Relaxed point defects in YCrO4F (P21/c)

Each is one defect in a periodic cell, named by the atoms that it adds and removes. Nearby atoms may have rearranged, and its site needn't be the most stable one. Unless it was free, the lattice is the bulk crystal's, which may come from another functional.

One Cr vacancy (Cr15F16O64Y16), relaxed in r2SCAN:
111
Lattice="-10.0637 0 -0.1538 0 -11.9399 0 -14.9126 0 11.9917" pbc="T T T"
F -5.545 -7.092 -0.05
F -0.496 -7.102 0.049
O -6.095 -0.808 0.189
O -1.105 -0.801 0.238
O -6.567 -10.049 0.37
O -1.54 -10.017 0.398
Cr -7.452 -1.691 0.666
Cr -2.449 -1.712 0.708
O -8.051 -6.803 0.969
O -2.989 -6.826 1.026
Y -11.212 -5.317 1.071
Y -6.188 -5.314 1.147
O -7.021 -3.176 1.149
O -2.005 -3.202 1.169
Y -10.093 -11.301 1.678
O -9.212 -9.155 1.696
Y -5.033 -11.3 1.773
O -4.176 -9.142 1.782
O -8.23 -0.851 1.88
O -3.251 -0.908 1.925
Cr -8.793 -7.678 2.189
Cr -3.742 -7.664 2.261
O -9.658 -4.109 2.458
O -4.638 -4.078 2.539
F -11.907 -10.814 2.736
O -10.17 -6.843 2.709
O -5.103 -6.78 2.713
F -10.791 -1.214 2.738
F -5.727 -1.115 2.946
F -6.731 -10.725 2.991
O -12.325 -5.07 3.173
O -12.784 -7.786 3.344
O -7.299 -5.095 3.257
O -7.775 -7.81 3.415
Cr -13.707 -4.199 3.631
Cr -8.662 -4.211 3.706
O -9.36 -11.253 3.898
O -14.29 -11.046 3.939
O -13.292 -2.722 4.121
Y -12.363 -0.567 4.077
O -8.242 -2.728 4.184
Y -7.439 -0.548 4.182
O -15.45 -8.689 4.628
Y -11.321 -6.476 4.728
Y -6.249 -6.567 4.806
O -14.471 -5.059 4.847
O -9.495 -10.232 4.9
O -9.449 -5.042 4.932
Cr -15.072 -10.18 5.129
O -10.858 -9.929 5.056
O -15.905 -1.783 5.44
O -10.832 -1.786 5.466
O -16.47 -11.022 5.585
O -11.529 -11.05 5.641
F -16.957 -4.788 5.849
F -12.989 -7.09 5.946
F -11.958 -4.753 5.91
F -7.984 -7.085 6.008
O -13.517 -0.838 6.205
O -8.514 -0.722 6.315
O -14.113 -10.065 6.401
Cr -14.88 -1.699 6.662
Cr -9.862 -1.651 6.728
O -15.498 -6.838 6.932
O -10.464 -6.821 6.96
Y -18.682 -5.293 7.053
Y -13.67 -5.321 7.149
O -14.48 -3.196 7.128
O -9.406 -3.135 7.192
Y -17.414 -11.351 7.711
Y -12.482 -11.266 7.75
O -16.773 -9.137 7.657
O -11.651 -9.132 7.751
O -15.631 -0.865 7.912
O -10.67 -0.869 7.959
Cr -16.288 -7.67 8.152
Cr -11.224 -7.651 8.211
O -17.125 -4.085 8.463
O -12.105 -4.091 8.529
O -17.628 -6.762 8.613
F -19.232 -10.782 8.718
O -12.587 -6.783 8.689
F -18.152 -1.144 8.892
F -14.194 -10.746 8.997
F -13.113 -1.111 8.97
O -19.8 -5.08 9.149
O -14.766 -5.115 9.234
O -20.274 -7.768 9.288
O -15.287 -7.817 9.39
Cr -21.168 -4.21 9.617
Cr -16.125 -4.225 9.703
O -21.695 -10.996 9.891
O -16.688 -11.025 9.95
O -20.744 -2.726 10.097
Y -19.884 -0.584 10.068
O -15.683 -2.75 10.186
Y -14.827 -0.595 10.185
O -22.917 -8.689 10.648
O -17.908 -8.695 10.67
Y -18.748 -6.554 10.719
Y -13.713 -6.568 10.8
O -21.93 -5.061 10.841
O -16.895 -5.074 10.922
Cr -22.479 -10.175 11.121
Cr -17.463 -10.17 11.166
O -23.371 -1.828 11.42
O -18.364 -1.835 11.457
O -23.836 -11.062 11.579
O -18.827 -11.048 11.625
F -24.425 -4.788 11.826
F -19.392 -4.786 11.915
